Relaxed structures: R-3m Bi4Te3(10-14) on R-3m Bi2Te3(0001)

1 cell of Bi4Te3(10-14) on 4 of Bi2Te3(0001), with [1-210] along [1-210]; the film is strained by +0.6% and −1.4% in the plane and +0.3% along its normal. The learned potential PET-MAD placed the film on the substrate, for up to three pairs of terminations. DFT then relaxed up to 6 Å on each side of the interface, with the rest of the substrate held and the rest of the film rigid, and the same atoms of each slab alone.

The interface (52 Bi and 57 Te atoms), relaxed in r2SCAN+rVV10:
109
Lattice="4.3932 0 0 0 15.2184 0 0 0 69.12" pbc="T T F"
Te 0.007 0.005 6.829
Te 2.204 3.81 6.829
Te 0.007 7.614 6.829
Te 2.204 11.419 6.829
Bi 2.203 1.273 8.536
Bi 0.007 5.078 8.536
Bi 2.203 8.882 8.536
Bi 0.007 12.687 8.536
Te 0.003 2.54 10.6
Te 2.2 6.345 10.6
Te 0.003 10.149 10.6
Te 2.2 13.954 10.6
Bi 0 0 12.636
Bi 2.197 3.805 12.636
Bi 0 7.609 12.636
Bi 2.197 11.414 12.636
Te 2.197 1.268 14.355
Te 0 5.073 14.355
Te 2.197 8.877 14.355
Te 0 12.682 14.355
Te 0 2.536 17.368
Te 2.197 6.341 17.368
Te 0 10.146 17.368
Te 2.197 13.95 17.368
Bi 0 0 19.087
Bi 2.197 3.805 19.087
Bi 0 7.609 19.087
Bi 2.197 11.414 19.087
Te 2.197 1.268 21.125
Te 0 5.073 21.125
Te 2.197 8.877 21.125
Te 0 12.682 21.125
Bi 0 2.536 23.164
Bi 2.197 6.341 23.164
Bi 0 10.146 23.164
Bi 2.197 13.95 23.164
Te 0 0 24.883
Te 2.197 3.805 24.883
Te 0 7.609 24.883
Te 2.197 11.414 24.883
Te 2.197 1.268 27.895
Te 0 5.073 27.895
Te 2.197 8.877 27.895
Te 0 12.682 27.895
Bi 0 2.536 29.614
Bi 2.197 6.341 29.614
Bi 0 10.146 29.614
Bi 2.197 13.95 29.614
Te 2.196 3.785 31.645
Te 4.392 15.151 31.638
Te 4.392 7.662 31.684
Te 2.195 11.396 31.681
Bi 2.195 1.246 33.634
Bi 4.392 5.124 33.6
Bi 2.195 8.893 33.772
Bi 4.391 12.665 33.795
Te 4.391 2.569 35.245
Te 2.195 6.287 35.4
Te 4.392 10.135 35.532
Te 2.194 13.988 35.583
Bi 4.387 0.205 37.777
Te 2.193 2.57 38.167
Bi 4.388 4.678 38.71
Te 2.194 7.112 39.161
Bi 4.389 9.388 39.662
Te 2.194 11.473 40.275
Bi 4.39 14.374 40.603
Bi 2.194 1.185 41.261
Te 4.39 4.121 41.587
Bi 2.194 6.241 42.134
Te 4.391 8.572 42.617
Bi 2.195 10.905 43.288
Te 4.391 12.974 43.938
Bi 2.194 0.648 44.258
Bi 4.391 2.642 44.919
Te 2.194 5.53 45.239
Bi 0.001 7.598 45.879
Te 2.194 9.912 46.409
Bi 4.391 12.224 46.926
Te 2.195 14.294 47.576
Bi 4.391 1.967 47.896
Bi 2.194 3.962 48.558
Te 4.391 6.85 48.877
Bi 2.198 8.918 49.517
Te 4.391 11.231 50.047
Bi 2.195 13.544 50.565
Te 4.391 0.395 51.214
Bi 2.194 3.287 51.535
Bi 4.391 5.282 52.196
Te 2.194 8.17 52.515
Bi 0.001 10.238 53.156
Te 2.194 12.551 53.685
Bi 4.391 14.864 54.203
Te 2.195 1.714 54.853
Bi 4.391 4.607 55.173
Bi 2.194 6.601 55.834
Te 4.391 9.489 56.154
Bi 2.198 11.557 56.794
Te 4.393 13.902 57.361
Bi 2.191 1.023 57.854
Te 4.389 3.144 58.401
Bi 2.188 5.896 58.763
Bi 4.386 7.851 59.564
Te 2.186 10.992 59.842
Bi 4.371 13.039 60.316
Te 2.193 0.284 61.026
Bi 4.377 2.452 61.26
Te 2.187 4.659 62.34
Bi 4.374 6.736 62.356

The strained slab of R-3m Bi4Te3(10-14) alone (28 Bi and 21 Te atoms), relaxed in r2SCAN+rVV10:
49
Lattice="4.3932 0 0 0 15.2184 0 0 0 38.4" pbc="T T F"
Bi 4.369 0.277 6.865
Te 2.188 2.467 7.018
Bi 4.378 4.562 7.919
Te 2.197 6.878 8.222
Bi 4.383 9.194 8.989
Te 2.194 11.297 9.406
Bi 4.386 14.451 9.677
Bi 2.191 1.198 10.452
Te 4.387 3.958 10.784
Bi 2.191 6.067 11.323
Te 4.391 8.421 11.869
Bi 2.192 10.781 12.441
Te 4.389 12.851 13.091
Bi 2.192 0.524 13.411
Bi 4.388 2.519 14.072
Te 2.192 5.407 14.392
Bi 4.392 7.475 15.032
Te 2.192 9.788 15.562
Bi 4.389 12.101 16.079
Te 2.192 14.17 16.729
Bi 4.388 1.844 17.049
Bi 2.192 3.838 17.71
Te 4.388 6.727 18.03
Bi 2.195 8.795 18.67
Te 4.388 11.108 19.2
Bi 2.192 13.42 19.718
Te 4.389 0.271 20.367
Bi 2.192 3.164 20.687
Bi 4.388 5.158 21.349
Te 2.192 8.046 21.668
Bi 4.392 10.114 22.308
Te 2.192 12.427 22.838
Bi 4.389 14.74 23.356
Te 2.192 1.591 24.006
Bi 4.388 4.483 24.326
Bi 2.192 6.478 24.987
Te 4.388 9.366 25.306
Bi 2.195 11.434 25.947
Te 4.39 13.778 26.514
Bi 2.188 0.899 27.007
Te 4.386 3.021 27.554
Bi 2.186 5.773 27.916
Bi 4.383 7.728 28.716
Te 2.183 10.868 28.995
Bi 4.368 12.916 29.469
Te 2.191 0.161 30.179
Bi 4.375 2.328 30.413
Te 2.184 4.535 31.493
Bi 4.371 6.613 31.509
